Relaxed surfaces of FeVO3 (R-3)

Miller indices refer to the conventional cell with roughly a = 5.0 Å, c = 13.9 Å. A slab's termination, or an adsorbate's site, needn't be the most stable one. Unless it was free, the lattice is the bulk crystal's, which may come from another functional.

A (01-12) slab with OH added as an adsorbate (Fe8HO25V8, net moment 25 μB), relaxed in r2SCAN+U with the first 12 atoms held:
42
Lattice="5.443 0 0 0 10.0906 0 0 0 20.5344" pbc="T T F"
O 0.86 1.815 5.661
O 0.859 6.86 5.66
O 3.769 0.905 6.284
O 3.768 5.95 6.283
Fe 1.938 0.197 6.371
Fe 1.937 5.242 6.372
V 4.939 2.356 6.511
V 4.939 7.401 6.511
O 3.374 3.494 6.965
O 0.453 4.105 7.036
O 3.375 8.539 6.965
O 0.454 9.15 7.035
V 4.4 4.948 7.817
V 4.395 9.999 7.822
Fe 1.881 2.584 7.914
Fe 1.877 7.664 7.938
O 5.33 1.675 8.206
O 5.348 6.703 8.187
O 2.561 0.682 8.551
O 2.576 5.787 8.574
O 4.369 4.312 9.456
O 4.395 9.346 9.473
O 1.685 3.38 9.782
O 1.625 8.379 9.85
Fe 5.077 2.49 10.137
Fe 5.083 7.434 10.085
V 2.551 0.049 10.21
V 2.571 5.12 10.202
O 1.055 0.916 10.978
O 3.549 1.533 11.049
O 1.049 5.936 11.028
O 3.627 6.523 11.129
V 2.019 2.677 11.457
V 2.005 7.692 11.543
Fe 5.005 9.883 11.631
O 3.188 4.094 11.744
O 3.191 9.147 11.735
Fe 4.963 4.996 12.029
O 0.503 3.25 12.102
O 0.656 8.286 12.35
O 5.093 5.569 13.742
H 4.308 5.786 14.251

A (01-12) slab with OH added as an adsorbate (Fe8HO25V8, net moment 27 μB), relaxed in r2SCAN+U with the first 12 atoms held:
42
Lattice="5.443 0 0 0 10.0906 0 0 0 20.5344" pbc="T T F"
O 0.86 1.815 5.661
O 0.859 6.86 5.66
O 3.769 0.905 6.284
O 3.768 5.95 6.283
Fe 1.938 0.197 6.371
Fe 1.937 5.242 6.372
V 4.939 2.356 6.511
V 4.939 7.401 6.511
O 3.374 3.494 6.965
O 0.453 4.105 7.036
O 3.375 8.539 6.965
O 0.454 9.15 7.035
V 4.403 4.949 7.815
V 4.396 9.999 7.825
Fe 1.878 2.588 7.916
Fe 1.875 7.669 7.933
O 5.33 1.674 8.205
O 5.345 6.707 8.19
O 2.562 0.687 8.553
O 2.562 5.782 8.559
O 4.366 4.308 9.448
O 4.394 9.348 9.476
O 1.667 3.374 9.791
O 1.635 8.386 9.85
Fe 5.076 2.49 10.139
Fe 5.099 7.436 10.096
V 2.549 0.055 10.21
V 2.566 5.128 10.19
O 1.051 0.924 10.98
O 1.039 5.938 11.018
O 3.553 1.536 11.053
O 3.623 6.529 11.117
V 2.02 2.678 11.464
V 2.017 7.699 11.545
Fe 5.004 9.888 11.634
O 3.192 4.097 11.726
O 3.185 9.156 11.743
Fe 4.956 4.993 12.028
O 0.523 3.269 12.148
O 0.642 8.277 12.328
O 4.955 5.587 13.744
H 0.215 5.292 14.33

A (01-12) slab with OH added as an adsorbate (Fe8HO25V8, net moment 25 μB), relaxed in r2SCAN+U with the first 12 atoms held:
42
Lattice="5.443 0 0 0 10.0906 0 0 0 20.5344" pbc="T T F"
O 0.86 1.815 5.661
O 0.859 6.86 5.66
O 3.769 0.905 6.284
O 3.768 5.95 6.283
Fe 1.938 0.197 6.371
Fe 1.937 5.242 6.372
V 4.939 2.356 6.511
V 4.939 7.401 6.511
O 3.374 3.494 6.965
O 0.453 4.105 7.036
O 3.375 8.539 6.965
O 0.454 9.15 7.035
V 4.386 4.952 7.817
V 4.39 9.995 7.81
Fe 1.891 2.591 7.916
Fe 1.887 7.653 7.949
O 5.301 1.689 8.234
O 5.348 6.692 8.183
O 2.525 0.657 8.495
O 2.601 5.783 8.573
O 4.348 4.258 9.467
O 4.381 9.348 9.458
O 1.62 3.389 9.727
O 1.623 8.412 9.838
Fe 5.16 2.57 10.138
Fe 5.069 7.433 10.074
V 2.578 0.086 10.175
V 2.496 5.087 10.219
O 3.626 1.583 10.868
O 1.057 0.951 10.956
O 1.018 5.992 10.99
O 3.604 6.554 11.115
V 2.036 2.67 11.488
V 2.013 7.723 11.524
Fe 5.022 9.888 11.605
O 3.186 9.213 11.718
O 3.096 4.16 11.774
O 0.313 3.301 11.925
Fe 4.912 5.049 12.029
O 0.68 8.321 12.36
O 5.035 5.606 13.754
H 0.056 5.061 14.394

A (01-12) slab with OH added as an adsorbate (Fe8HO25V8, net moment 25 μB), relaxed in r2SCAN+U with the first 12 atoms held:
42
Lattice="5.443 0 0 0 10.0906 0 0 0 20.5344" pbc="T T F"
O 0.86 1.815 5.661
O 0.859 6.86 5.66
O 3.769 0.905 6.284
O 3.768 5.95 6.283
Fe 1.938 0.197 6.371
Fe 1.937 5.242 6.372
V 4.939 2.356 6.511
V 4.939 7.401 6.511
O 3.374 3.494 6.965
O 0.453 4.105 7.036
O 3.375 8.539 6.965
O 0.454 9.15 7.035
V 4.4 4.949 7.816
V 4.397 9.999 7.822
Fe 1.88 2.586 7.914
Fe 1.877 7.665 7.938
O 5.33 1.675 8.206
O 5.349 6.704 8.187
O 2.562 0.685 8.555
O 2.574 5.785 8.569
O 4.365 4.31 9.453
O 4.396 9.349 9.474
O 1.673 3.38 9.785
O 1.629 8.38 9.857
Fe 5.076 2.491 10.141
Fe 5.091 7.435 10.085
V 2.555 0.055 10.214
V 2.566 5.12 10.2
O 1.052 0.92 10.982
O 1.05 5.939 11.03
O 3.548 1.538 11.05
O 3.631 6.525 11.118
V 2.016 2.68 11.458
V 2.02 7.692 11.548
Fe 5.017 9.872 11.64
O 3.185 4.095 11.732
O 3.199 9.151 11.735
Fe 4.958 5.003 12.027
O 0.512 3.269 12.129
O 0.676 8.282 12.368
O 4.927 5.602 13.739
H 0.226 5.44 14.327

A (01-12) slab with OH added as an adsorbate (Fe8HO25V8, net moment 25 μB), relaxed in r2SCAN+U with the first 12 atoms held:
42
Lattice="5.443 0 0 0 10.0906 0 0 0 20.5344" pbc="T T F"
O 0.86 1.815 5.661
O 0.859 6.86 5.66
O 3.769 0.905 6.284
O 3.768 5.95 6.283
Fe 1.938 0.197 6.371
Fe 1.937 5.242 6.372
V 4.939 2.356 6.511
V 4.939 7.401 6.511
O 3.374 3.494 6.965
O 0.453 4.105 7.036
O 3.375 8.539 6.965
O 0.454 9.15 7.035
V 4.401 4.949 7.815
V 4.396 9.999 7.821
Fe 1.879 2.586 7.914
Fe 1.877 7.663 7.937
O 5.33 1.675 8.206
O 5.349 6.704 8.187
O 2.561 0.685 8.554
O 2.577 5.784 8.569
O 4.367 4.309 9.453
O 4.394 9.349 9.473
O 1.671 3.379 9.785
O 1.631 8.379 9.854
Fe 5.073 2.491 10.14
Fe 5.09 7.438 10.085
V 2.55 0.052 10.212
V 2.569 5.119 10.199
O 1.05 0.922 10.981
O 1.053 5.94 11.023
O 3.547 1.535 11.053
O 3.637 6.52 11.123
V 2.013 2.678 11.456
V 2.016 7.69 11.549
Fe 5.008 9.879 11.635
O 3.184 4.089 11.73
O 3.192 9.15 11.736
Fe 4.959 5.006 12.02
O 0.509 3.27 12.132
O 0.661 8.282 12.348
O 4.967 5.599 13.736
H 0.129 5.187 14.359

A (01-12) slab with O added as an adsorbate (Fe8O25V8, net moment 24 μB), relaxed in r2SCAN+U with the first 12 atoms held:
41
Lattice="5.443 0 0 0 10.0906 0 0 0 20.5344" pbc="T T F"
O 0.86 1.815 5.661
O 0.859 6.86 5.66
O 3.769 0.905 6.284
O 3.768 5.95 6.283
Fe 1.938 0.197 6.371
Fe 1.937 5.242 6.372
V 4.939 2.356 6.511
V 4.939 7.401 6.511
O 3.374 3.494 6.965
O 0.453 4.105 7.036
O 3.375 8.539 6.965
O 0.454 9.15 7.035
V 4.397 4.948 7.821
V 4.394 9.997 7.817
Fe 1.881 2.581 7.91
Fe 1.877 7.669 7.941
O 5.324 1.675 8.205
O 5.344 6.703 8.186
O 2.545 0.678 8.544
O 2.564 5.771 8.543
O 4.374 4.339 9.489
O 4.378 9.357 9.467
O 1.672 3.38 9.765
O 1.619 8.387 9.856
Fe 5.06 2.463 10.126
Fe 5.08 7.459 10.073
V 2.548 0.06 10.209
V 2.537 5.126 10.182
O 1.035 0.9 10.995
O 3.511 1.554 11.027
O 1.025 5.962 10.982
O 3.616 6.532 11.083
V 1.981 2.686 11.451
V 2.011 7.693 11.55
O 3.114 4.11 11.733
O 3.202 9.149 11.734
Fe 5.021 9.854 11.679
Fe 4.93 4.979 11.876
O 0.423 3.251 12.043
O 0.682 8.283 12.39
O 5.039 5.512 13.392

A (01-12) slab with O added as an adsorbate (Fe8O25V8, net moment 22 μB), relaxed in r2SCAN+U with the first 12 atoms held:
41
Lattice="5.443 0 0 0 10.0906 0 0 0 20.5344" pbc="T T F"
O 0.86 1.815 5.661
O 0.859 6.86 5.66
O 3.769 0.905 6.284
O 3.768 5.95 6.283
Fe 1.938 0.197 6.371
Fe 1.937 5.242 6.372
V 4.939 2.356 6.511
V 4.939 7.401 6.511
O 3.374 3.494 6.965
O 0.453 4.105 7.036
O 3.375 8.539 6.965
O 0.454 9.15 7.035
V 4.397 4.951 7.819
V 4.39 9.993 7.824
Fe 1.879 2.572 7.896
Fe 1.874 7.667 7.936
O 5.322 1.672 8.205
O 5.34 6.703 8.185
O 2.546 0.672 8.547
O 2.567 5.769 8.528
O 4.401 4.356 9.503
O 4.388 9.36 9.474
O 1.69 3.372 9.737
O 1.623 8.374 9.851
Fe 5.046 2.449 10.113
Fe 5.085 7.464 10.082
V 2.536 0.06 10.215
V 2.514 5.113 10.161
O 1.033 0.913 10.993
O 3.507 1.537 11.04
O 1.019 5.944 10.958
O 3.62 6.504 11.071
V 1.961 2.705 11.443
V 2.001 7.682 11.546
O 3.123 4.105 11.718
Fe 4.875 4.99 11.729
O 3.18 9.137 11.732
Fe 4.989 9.885 11.659
O 0.39 3.297 11.957
O 0.645 8.268 12.34
O 5.005 5.491 13.236

A (01-12) slab with O added as an adsorbate (Fe8O25V8, net moment 24 μB), relaxed in r2SCAN+U with the first 12 atoms held:
41
Lattice="5.443 0 0 0 10.0906 0 0 0 20.5344" pbc="T T F"
O 0.86 1.815 5.661
O 0.859 6.86 5.66
O 3.769 0.905 6.284
O 3.768 5.95 6.283
Fe 1.938 0.197 6.371
Fe 1.937 5.242 6.372
V 4.939 2.356 6.511
V 4.939 7.401 6.511
O 3.374 3.494 6.965
O 0.453 4.105 7.036
O 3.375 8.539 6.965
O 0.454 9.15 7.035
V 4.398 4.949 7.819
V 4.392 9.996 7.821
Fe 1.878 2.58 7.904
Fe 1.876 7.662 7.935
O 5.325 1.673 8.204
O 5.342 6.703 8.186
O 2.552 0.681 8.546
O 2.567 5.769 8.542
O 4.389 4.341 9.488
O 4.384 9.354 9.473
O 1.682 3.375 9.761
O 1.624 8.381 9.843
Fe 5.06 2.466 10.123
Fe 5.078 7.457 10.082
V 2.535 0.05 10.206
V 2.544 5.119 10.18
O 1.035 0.907 10.976
O 3.523 1.535 11.045
O 1.029 5.953 10.977
O 3.611 6.522 11.083
V 1.989 2.68 11.444
V 1.997 7.69 11.543
Fe 4.982 9.892 11.649
O 3.128 4.102 11.73
O 3.173 9.146 11.735
Fe 4.937 4.981 11.872
O 0.439 3.246 12.041
O 0.631 8.278 12.323
O 5.052 5.506 13.391

A (01-12) slab with O added as an adsorbate (Fe8O25V8, net moment 24 μB), relaxed in r2SCAN+U with the first 12 atoms held:
41
Lattice="5.443 0 0 0 10.0906 0 0 0 20.5344" pbc="T T F"
O 0.86 1.815 5.661
O 0.859 6.86 5.66
O 3.769 0.905 6.284
O 3.768 5.95 6.283
Fe 1.938 0.197 6.371
Fe 1.937 5.242 6.372
V 4.939 2.356 6.511
V 4.939 7.401 6.511
O 3.374 3.494 6.965
O 0.453 4.105 7.036
O 3.375 8.539 6.965
O 0.454 9.15 7.035
V 4.401 4.948 7.814
V 4.396 10 7.823
Fe 1.879 2.586 7.914
Fe 1.878 7.662 7.936
O 5.329 1.676 8.208
O 5.35 6.704 8.186
O 2.557 0.685 8.554
O 2.569 5.777 8.56
O 4.367 4.311 9.451
O 4.389 9.351 9.476
O 1.681 3.375 9.786
O 1.628 8.382 9.849
Fe 5.078 2.496 10.146
Fe 5.086 7.442 10.08
V 2.542 0.055 10.211
V 2.571 5.116 10.191
O 1.045 0.92 10.99
O 1.044 5.932 11.003
O 3.542 1.536 11.05
O 3.619 6.528 11.096
V 2.02 2.683 11.464
V 2.011 7.69 11.542
Fe 4.997 9.884 11.638
O 3.194 4.093 11.734
O 3.175 9.151 11.741
Fe 4.982 5.01 12.01
O 0.493 3.271 12.108
O 0.622 8.251 12.318
O 5.053 5.704 13.66

A (01-12) slab with O2H added as an adsorbate (Fe8HO26V8, net moment 25 μB), relaxed in r2SCAN+U with the first 12 atoms held:
43
Lattice="5.443 0 0 0 10.0906 0 0 0 20.5344" pbc="T T F"
O 0.86 1.815 5.661
O 0.859 6.86 5.66
O 3.769 0.905 6.284
O 3.768 5.95 6.283
Fe 1.938 0.197 6.371
Fe 1.937 5.242 6.372
V 4.939 2.356 6.511
V 4.939 7.401 6.511
O 3.374 3.494 6.965
O 0.453 4.105 7.036
O 3.375 8.539 6.965
O 0.454 9.15 7.035
V 4.4 4.948 7.815
V 4.396 10.001 7.821
Fe 1.881 2.587 7.919
Fe 1.877 7.668 7.943
O 5.33 1.674 8.205
O 5.35 6.704 8.186
O 2.56 0.685 8.556
O 2.57 5.781 8.561
O 4.367 4.314 9.456
O 4.393 9.353 9.474
O 1.673 3.377 9.79
O 1.622 8.387 9.863
Fe 5.08 2.488 10.142
Fe 5.078 7.443 10.077
V 2.552 0.058 10.217
V 2.561 5.122 10.193
O 1.057 0.921 10.989
O 1.039 5.95 10.998
O 3.554 1.538 11.054
O 3.617 6.532 11.106
V 2.02 2.687 11.473
V 2.004 7.687 11.552
Fe 5.011 9.879 11.636
O 3.186 4.108 11.738
O 3.194 9.147 11.738
Fe 4.966 5 11.979
O 0.518 3.266 12.13
O 0.667 8.292 12.386
O 5.013 5.679 13.709
O 0.941 5.851 14.091
H 0.902 6.748 14.455

A (01-12) slab with O2H added as an adsorbate (Fe8HO26V8, net moment 25 μB), relaxed in r2SCAN+U with the first 12 atoms held:
43
Lattice="5.443 0 0 0 10.0906 0 0 0 20.5344" pbc="T T F"
O 0.86 1.815 5.661
O 0.859 6.86 5.66
O 3.769 0.905 6.284
O 3.768 5.95 6.283
Fe 1.938 0.197 6.371
Fe 1.937 5.242 6.372
V 4.939 2.356 6.511
V 4.939 7.401 6.511
O 3.374 3.494 6.965
O 0.453 4.105 7.036
O 3.375 8.539 6.965
O 0.454 9.15 7.035
V 4.4 4.949 7.816
V 4.397 10 7.822
Fe 1.88 2.59 7.92
Fe 1.879 7.662 7.939
O 5.332 1.674 8.205
O 5.35 6.704 8.187
O 2.563 0.689 8.557
O 2.577 5.782 8.568
O 4.363 4.304 9.449
O 4.395 9.35 9.475
O 1.667 3.378 9.796
O 1.636 8.384 9.854
Fe 5.081 2.49 10.139
Fe 5.09 7.438 10.082
V 2.554 0.058 10.214
V 2.568 5.116 10.2
O 1.056 0.923 10.988
O 1.046 5.938 11.015
O 3.558 1.534 11.055
O 3.63 6.526 11.116
V 2.024 2.681 11.471
V 2.017 7.693 11.548
Fe 5.009 9.882 11.637
O 3.196 4.099 11.73
O 3.19 9.151 11.741
Fe 4.967 5.009 12.016
O 0.536 3.272 12.16
O 0.648 8.266 12.341
O 5.12 5.741 13.727
O 4.641 4.601 14.469
H 0.033 4.201 14.754

A (01-12) slab with O2H added as an adsorbate (Fe8HO26V8, net moment 25 μB), relaxed in r2SCAN+U with the first 12 atoms held:
43
Lattice="5.443 0 0 0 10.0906 0 0 0 20.5344" pbc="T T F"
O 0.86 1.815 5.661
O 0.859 6.86 5.66
O 3.769 0.905 6.284
O 3.768 5.95 6.283
Fe 1.938 0.197 6.371
Fe 1.937 5.242 6.372
V 4.939 2.356 6.511
V 4.939 7.401 6.511
O 3.374 3.494 6.965
O 0.453 4.105 7.036
O 3.375 8.539 6.965
O 0.454 9.15 7.035
V 4.398 4.948 7.815
V 4.398 10.002 7.821
Fe 1.881 2.589 7.921
Fe 1.878 7.668 7.942
O 5.331 1.675 8.206
O 5.351 6.703 8.185
O 2.562 0.685 8.556
O 2.571 5.783 8.567
O 4.362 4.312 9.453
O 4.396 9.352 9.474
O 1.673 3.378 9.795
O 1.619 8.389 9.867
Fe 5.085 2.495 10.147
Fe 5.08 7.437 10.07
V 2.563 0.066 10.218
V 2.561 5.121 10.199
O 1.063 0.92 10.996
O 1.035 5.949 11.013
O 3.558 1.54 11.052
O 3.612 6.54 11.1
V 2.024 2.687 11.476
V 2.018 7.69 11.544
Fe 5.028 9.865 11.637
O 3.192 4.107 11.735
O 3.206 9.148 11.735
Fe 4.975 4.997 12.007
O 0.521 3.267 12.139
O 0.691 8.283 12.414
O 4.863 5.683 13.727
O 0.759 5.931 14.163
H 0.751 6.902 14.2

A (01-12) slab with O2H added as an adsorbate (Fe8HO26V8, net moment 25 μB), relaxed in r2SCAN+U with the first 12 atoms held:
43
Lattice="5.443 0 0 0 10.0906 0 0 0 20.5344" pbc="T T F"
O 0.86 1.815 5.661
O 0.859 6.86 5.66
O 3.769 0.905 6.284
O 3.768 5.95 6.283
Fe 1.938 0.197 6.371
Fe 1.937 5.242 6.372
V 4.939 2.356 6.511
V 4.939 7.401 6.511
O 3.374 3.494 6.965
O 0.453 4.105 7.036
O 3.375 8.539 6.965
O 0.454 9.15 7.035
V 4.389 4.952 7.814
V 4.39 9.999 7.811
Fe 1.893 2.591 7.922
Fe 1.886 7.664 7.955
O 5.303 1.692 8.234
O 5.348 6.691 8.181
O 2.526 0.657 8.499
O 2.6 5.785 8.569
O 4.35 4.261 9.468
O 4.381 9.354 9.459
O 1.625 3.39 9.731
O 1.607 8.417 9.848
Fe 5.159 2.57 10.141
Fe 5.055 7.45 10.061
V 2.574 0.093 10.185
V 2.497 5.092 10.212
O 3.626 1.585 10.873
O 1.058 0.959 10.965
O 1.009 5.997 10.965
O 3.595 6.566 11.1
V 2.042 2.686 11.507
V 2.004 7.715 11.525
Fe 5.027 9.884 11.609
O 3.186 9.209 11.714
O 3.107 4.179 11.783
O 0.316 3.31 11.916
Fe 4.912 5.058 11.985
O 0.692 8.326 12.399
O 5.064 5.707 13.716
O 1.008 5.921 14.012
H 0.974 6.849 14.288

A (01-12) slab with O2H added as an adsorbate (Fe8HO26V8, net moment 25 μB), relaxed in r2SCAN+U with the first 12 atoms held:
43
Lattice="5.443 0 0 0 10.0906 0 0 0 20.5344" pbc="T T F"
O 0.86 1.815 5.661
O 0.859 6.86 5.66
O 3.769 0.905 6.284
O 3.768 5.95 6.283
Fe 1.938 0.197 6.371
Fe 1.937 5.242 6.372
V 4.939 2.356 6.511
V 4.939 7.401 6.511
O 3.374 3.494 6.965
O 0.453 4.105 7.036
O 3.375 8.539 6.965
O 0.454 9.15 7.035
V 4.4 4.947 7.815
V 4.398 10.002 7.82
Fe 1.881 2.59 7.922
Fe 1.878 7.67 7.943
O 5.332 1.675 8.205
O 5.351 6.703 8.185
O 2.562 0.687 8.559
O 2.569 5.785 8.567
O 4.358 4.31 9.452
O 4.398 9.353 9.472
O 1.665 3.379 9.798
O 1.62 8.392 9.872
Fe 5.084 2.491 10.143
Fe 5.083 7.438 10.07
V 2.568 0.069 10.22
V 2.559 5.121 10.198
O 1.064 0.921 11
O 1.037 5.956 11.016
O 3.555 1.546 11.052
O 3.616 6.539 11.1
V 2.02 2.688 11.479
V 2.032 7.692 11.545
O 3.19 4.107 11.734
O 3.219 9.149 11.733
Fe 5.044 9.854 11.656
Fe 4.968 4.997 12.017
O 0.524 3.27 12.149
O 0.716 8.284 12.442
O 4.8 5.65 13.744
H 0.692 6.901 14.096
O 0.691 5.932 14.18

A (01-12) slab with O2H added as an adsorbate (Fe8HO26V8, net moment 25 μB), relaxed in r2SCAN+U with the first 12 atoms held:
43
Lattice="5.443 0 0 0 10.0906 0 0 0 20.5344" pbc="T T F"
O 0.86 1.815 5.661
O 0.859 6.86 5.66
O 3.769 0.905 6.284
O 3.768 5.95 6.283
Fe 1.938 0.197 6.371
Fe 1.937 5.242 6.372
V 4.939 2.356 6.511
V 4.939 7.401 6.511
O 3.374 3.494 6.965
O 0.453 4.105 7.036
O 3.375 8.539 6.965
O 0.454 9.15 7.035
V 4.4 4.948 7.815
V 4.398 10.002 7.821
Fe 1.881 2.59 7.922
Fe 1.878 7.668 7.942
O 5.332 1.674 8.205
O 5.351 6.703 8.185
O 2.563 0.687 8.559
O 2.569 5.782 8.565
O 4.359 4.308 9.45
O 4.399 9.354 9.473
O 1.666 3.376 9.798
O 1.622 8.393 9.871
Fe 5.082 2.49 10.143
Fe 5.085 7.44 10.072
V 2.567 0.068 10.22
V 2.559 5.12 10.197
O 1.065 0.92 11.001
O 1.038 5.954 11.012
O 3.558 1.543 11.055
O 3.615 6.54 11.094
V 2.02 2.688 11.481
V 2.031 7.69 11.544
O 3.191 4.108 11.732
O 3.217 9.147 11.734
Fe 5.038 9.86 11.652
Fe 4.97 4.999 12.013
O 0.525 3.27 12.151
O 0.709 8.278 12.432
O 4.798 5.677 13.73
H 0.67 6.965 14.045
O 0.685 5.997 14.148

A (01-12) slab with OH added as an adsorbate (Fe8HO25V8, net moment 25 μB), relaxed in r2SCAN+U with the first 12 atoms held:
42
Lattice="5.443 0 0 0 10.0906 0 0 0 20.5344" pbc="T T F"
O 0.86 1.815 5.661
O 0.859 6.86 5.66
O 3.769 0.905 6.284
O 3.768 5.95 6.283
Fe 1.938 0.197 6.371
Fe 1.937 5.242 6.372
V 4.939 2.356 6.511
V 4.939 7.401 6.511
O 3.374 3.494 6.965
O 0.453 4.105 7.036
O 3.375 8.539 6.965
O 0.454 9.15 7.035
V 4.392 4.94 7.804
V 4.399 10.008 7.806
Fe 1.868 7.689 7.94
Fe 1.901 2.614 8.005
O 5.329 1.658 8.185
O 5.326 6.702 8.191
O 2.535 0.674 8.522
O 2.516 5.763 8.532
O 4.339 4.331 9.491
O 4.407 9.391 9.474
O 1.613 8.426 9.833
O 1.629 3.354 9.852
Fe 5.19 2.466 10.12
V 2.487 5.068 10.129
Fe 5.053 7.477 10.076
V 2.587 0.125 10.202
O 3.579 1.597 10.932
O 1.043 5.962 10.966
O 1.115 0.967 11.066
O 3.568 6.522 11.058
V 2.035 7.713 11.489
Fe 4.95 4.889 11.572
Fe 5.047 9.884 11.639
O 3.221 9.165 11.707
O 3.103 4.081 11.822
V 2.114 2.618 11.861
O 0.576 3.261 12.195
O 0.678 8.253 12.354
O 2.529 1.865 13.427
H 1.847 1.915 14.106

A (01-12) slab with O added as an adsorbate (Fe8O25V8, net moment 26 μB), relaxed in r2SCAN+U with the first 12 atoms held:
41
Lattice="5.443 0 0 0 10.0906 0 0 0 20.5344" pbc="T T F"
O 0.86 1.815 5.661
O 0.859 6.86 5.66
O 3.769 0.905 6.284
O 3.768 5.95 6.283
Fe 1.938 0.197 6.371
Fe 1.937 5.242 6.372
V 4.939 2.356 6.511
V 4.939 7.401 6.511
O 3.374 3.494 6.965
O 0.453 4.105 7.036
O 3.375 8.539 6.965
O 0.454 9.15 7.035
V 4.392 4.981 7.839
V 4.412 10.009 7.807
Fe 1.873 2.609 7.976
Fe 1.888 7.669 7.962
O 5.377 1.681 8.174
O 5.35 6.722 8.196
O 2.535 0.791 8.508
O 2.619 5.835 8.582
O 4.316 4.259 9.422
O 4.407 9.423 9.465
O 1.646 3.446 9.626
O 1.649 8.473 9.824
Fe 5.097 7.489 10.097
Fe 5.219 2.568 10.21
V 2.519 5.023 10.175
V 2.628 0.17 10.25
O 1.081 5.999 10.939
O 3.615 1.605 10.969
O 1.158 0.997 11.11
O 3.645 6.552 11.124
V 2.069 7.717 11.467
O 3.242 9.205 11.696
Fe 5.081 9.935 11.688
O 3.122 4.118 11.766
Fe 4.97 5.005 11.825
V 2.143 2.578 12.012
O 0.527 3.341 12.068
O 0.708 8.261 12.313
O 2.462 2.083 13.47

A (01-12) slab with O added as an adsorbate (Fe8O25V8, net moment 26 μB), relaxed in r2SCAN+U with the first 12 atoms held:
41
Lattice="5.443 0 0 0 10.0906 0 0 0 20.5344" pbc="T T F"
O 0.86 1.815 5.661
O 0.859 6.86 5.66
O 3.769 0.905 6.284
O 3.768 5.95 6.283
Fe 1.938 0.197 6.371
Fe 1.937 5.242 6.372
V 4.939 2.356 6.511
V 4.939 7.401 6.511
O 3.374 3.494 6.965
O 0.453 4.105 7.036
O 3.375 8.539 6.965
O 0.454 9.15 7.035
Fe 1.864 2.564 7.845
V 4.38 4.948 7.836
V 4.4 9.997 7.818
Fe 1.894 7.637 7.921
O 5.332 1.666 8.194
O 5.327 6.713 8.207
O 2.543 0.686 8.515
O 2.582 5.762 8.548
O 4.31 4.303 9.499
O 4.437 9.401 9.49
O 1.609 3.464 9.625
O 1.735 8.426 9.768
V 2.372 4.918 10.123
Fe 5.133 7.489 10.099
V 2.592 0.141 10.194
Fe 5.132 2.466 10.168
O 1.083 5.872 10.823
O 3.546 1.574 10.988
O 1.1 0.949 11.067
O 3.613 6.478 11.083
V 2.136 7.679 11.404
Fe 4.84 4.881 11.633
O 3.198 9.155 11.739
Fe 5.031 9.881 11.652
O 2.954 4.084 11.756
V 2.037 2.521 12.003
O 0.404 3.263 12.014
O 0.599 8.109 12.082
O 2.333 2.043 13.472

A (01-12) slab with O added as an adsorbate (Fe8O25V8, net moment 26 μB), relaxed in r2SCAN+U with the first 12 atoms held:
41
Lattice="5.443 0 0 0 10.0906 0 0 0 20.5344" pbc="T T F"
O 0.86 1.815 5.661
O 0.859 6.86 5.66
O 3.769 0.905 6.284
O 3.768 5.95 6.283
Fe 1.938 0.197 6.371
Fe 1.937 5.242 6.372
V 4.939 2.356 6.511
V 4.939 7.401 6.511
O 3.374 3.494 6.965
O 0.453 4.105 7.036
O 3.375 8.539 6.965
O 0.454 9.15 7.035
Fe 1.866 2.561 7.847
V 4.385 4.954 7.829
V 4.402 9.999 7.818
Fe 1.893 7.651 7.935
O 5.336 1.669 8.194
O 5.338 6.708 8.198
O 2.538 0.68 8.52
O 2.593 5.777 8.553
O 4.31 4.307 9.5
O 4.427 9.397 9.482
O 1.606 3.483 9.622
O 1.693 8.419 9.799
V 2.384 4.921 10.118
Fe 5.111 7.483 10.1
V 2.593 0.137 10.204
Fe 5.129 2.466 10.174
O 1.111 5.897 10.835
O 3.54 1.581 10.982
O 1.105 0.946 11.08
O 3.651 6.496 11.098
V 2.129 7.681 11.437
Fe 4.859 4.882 11.638
O 2.965 4.086 11.748
O 3.225 9.157 11.724
Fe 5.057 9.866 11.679
V 2.05 2.522 12.002
O 0.414 3.267 12.01
O 0.663 8.134 12.198
O 2.347 2.053 13.473

A (01-12) slab with O added as an adsorbate (Fe8O25V8, net moment 26 μB), relaxed in r2SCAN+U with the first 12 atoms held:
41
Lattice="5.443 0 0 0 10.0906 0 0 0 20.5344" pbc="T T F"
O 0.86 1.815 5.661
O 0.859 6.86 5.66
O 3.769 0.905 6.284
O 3.768 5.95 6.283
Fe 1.938 0.197 6.371
Fe 1.937 5.242 6.372
V 4.939 2.356 6.511
V 4.939 7.401 6.511
O 3.374 3.494 6.965
O 0.453 4.105 7.036
O 3.375 8.539 6.965
O 0.454 9.15 7.035
V 4.38 4.945 7.807
V 4.389 9.996 7.808
Fe 1.892 2.591 7.94
Fe 1.878 7.663 7.949
O 5.294 1.681 8.231
O 5.323 6.694 8.191
O 2.519 0.66 8.482
O 2.569 5.765 8.541
O 4.341 4.255 9.491
O 4.387 9.375 9.464
O 1.566 3.396 9.694
O 1.612 8.434 9.804
Fe 5.219 2.527 10.146
V 2.41 5.017 10.147
Fe 5.027 7.465 10.086
V 2.582 0.117 10.17
O 3.594 1.61 10.864
O 0.984 5.965 10.916
O 1.068 0.977 10.963
O 3.53 6.538 11.068
V 2.013 7.714 11.462
Fe 4.858 4.898 11.575
O 3.172 9.202 11.692
Fe 5.013 9.906 11.652
O 3.006 4.104 11.775
V 2.084 2.54 11.901
O 0.392 3.197 11.967
O 0.624 8.247 12.284
O 2.377 1.975 13.34
